Relaxed point defects in Mg2Pd21P6 (Fm-3m)

Each is one defect in a periodic cell, named by the atoms that it adds and removes. Nearby atoms may have rearranged, and its site needn't be the most stable one. Unless it was free, the lattice is the bulk crystal's, which may come from another functional.

One interstitial H atom (HMg4P12Pd42), relaxed in r2SCAN with the lattice free:
59
Lattice="6.0015 -6.0165 -0.0089 -5.9978 -6.0128 -0.0151 -0.0062 -0.024 -12.0325" pbc="T T T"
P -2.865 -6.063 -12.033
Pd -3.958 -3.996 -12.016
Pd 2.053 -2.122 -12.014
Pd 1.371 -4.669 -10.67
Pd -1.437 -7.468 -10.621
Pd 1.383 -7.462 -10.649
Pd -1.434 -4.647 -10.629
Pd 0.002 -10.014 -9.996
Pd -3.951 -6.07 -9.959
Pd 3.914 -6.102 -9.987
Pd -0.031 -2.122 -9.976
P -0.024 -6.02 -9.202
Mg 2.727 -2.998 -9.07
Mg -3.005 -3.025 -9.025
P -0.017 -0.061 -8.871
H -1.114 -9.267 -8.814
Pd 0.011 -8.088 -8.077
Pd -2.08 -6.024 -8.079
Pd 2.038 -6.03 -8.111
Pd -0.03 -3.96 -8.082
Pd 4.533 -4.578 -7.486
Pd 1.387 -10.642 -7.426
Pd 4.575 -7.42 -7.434
Pd 1.376 -1.403 -7.386
P 0.01 -9.187 -5.991
Pd -2.06 -8.091 -5.958
Pd 2.062 -8.085 -6.036
P -3.147 -6.029 -6.01
Pd -0.007 -6.019 -6.018
P 3.135 -6.011 -6.043
Pd -2.081 -3.952 -6.004
Pd 2.054 -3.942 -6.044
P -0.019 -2.866 -6.011
Pd 4.588 -7.43 -4.628
Pd -4.591 -4.621 -4.605
Pd 4.599 -4.629 -4.645
Pd 1.401 -1.425 -4.589
Pd 2.066 -6.005 -3.969
Pd 0 -3.951 -3.952
Pd 0.02 -8.087 -3.938
Pd -2.063 -6.012 -3.937
P -0.002 -0.019 -3.159
Mg -2.978 -9.04 -3.035
Mg -2.992 -3.017 -3.012
P 0.002 -6.018 -2.863
Pd 0.007 -9.982 -2.098
Pd -3.937 -6.04 -2.068
Pd 3.934 -6.036 -2.095
Pd -0.001 -2.087 -2.074
Pd -1.405 -7.434 -1.41
Pd 1.407 -7.434 -1.43
Pd -1.414 -4.627 -1.408
Pd 1.404 -4.617 -1.433
P -0.002 -8.872 -0.042
P 2.854 -6.033 -0.024
Pd 3.936 -3.968 -0.035
P -0.015 -3.177 -0.019
Pd -2.082 -2.097 -0.031
Pd -0.011 -0.027 -0.002
